Relaxed structures: WSe2 on Mo0.5W0.5Te2

In the stack, the two sheets are strained by up to about 3% to share a cell.

The stack (Mo6Se26Te24W19), relaxed in r2SCAN+rVV10:
75
Lattice="12.0954 0 0 -6.0476 10.4749 0 0 0 24.657" pbc="T T F"
Te 2.015 0.002 6.981
Te -1.007 1.744 6.983
Te 5.038 1.748 6.981
Te 2.017 3.489 6.983
Te 8.062 3.494 6.981
Te -1.009 5.24 6.981
Te 5.041 5.235 6.983
Te -4.031 6.981 6.983
Te 2.015 6.986 6.981
Te -1.007 8.726 6.983
Te 5.038 8.731 6.981
Te 2.018 10.473 6.983
W 6.045 0.003 8.797
Mo 3.027 1.742 8.797
W 9.069 1.75 8.797
W -0.001 3.496 8.796
Mo 6.05 3.489 8.798
Mo -3.022 5.235 8.798
W 3.023 5.241 8.798
Mo 0.002 6.981 8.797
W 6.045 6.986 8.798
W -3.025 8.731 8.797
Mo 3.024 8.726 8.797
Mo -6.046 10.471 8.796
Te 8.062 0 10.613
Te -1.006 1.746 10.606
Te 5.04 1.746 10.617
Te 2.021 3.487 10.611
Te 8.064 3.497 10.616
Te -1.005 5.242 10.615
Te 5.041 5.235 10.616
Te -4.031 6.98 10.615
Te 2.014 6.986 10.618
Te -1.007 8.726 10.616
Te 5.034 8.731 10.613
Te -4.033 10.473 10.612
Se 2.172 0.712 14.345
Se 11.009 1.511 14.348
Se 7.752 2.315 14.34
Se 4.496 3.127 14.338
Se 1.237 3.932 14.343
Se -2.019 4.734 14.341
Se 6.823 5.542 14.338
Se 3.568 6.347 14.338
Se 0.309 7.153 14.337
Se -2.945 7.961 14.338
Se 5.897 8.764 14.343
Se 2.639 9.567 14.341
Se -0.619 10.377 14.337
W 0.31 0.17 15.993
W 9.148 0.974 15.991
W 5.892 1.781 15.989
W 2.636 2.59 15.991
W -0.621 3.393 15.992
W 8.218 4.198 15.99
W 4.962 5.005 15.99
W 1.706 5.811 15.99
W -1.551 6.616 15.989
W 7.289 7.422 15.99
W 4.033 8.227 15.99
W 0.775 9.033 15.989
W -2.479 9.839 15.99
Se 2.171 0.707 17.64
Se 11.01 1.513 17.64
Se 7.753 2.318 17.639
Se 4.496 3.124 17.639
Se 1.24 3.93 17.64
Se -2.015 4.736 17.639
Se 6.823 5.543 17.638
Se 3.567 6.348 17.639
Se 0.31 7.153 17.639
Se -2.946 7.959 17.639
Se 5.893 8.765 17.64
Se 2.636 9.57 17.639
Se -0.62 10.376 17.639
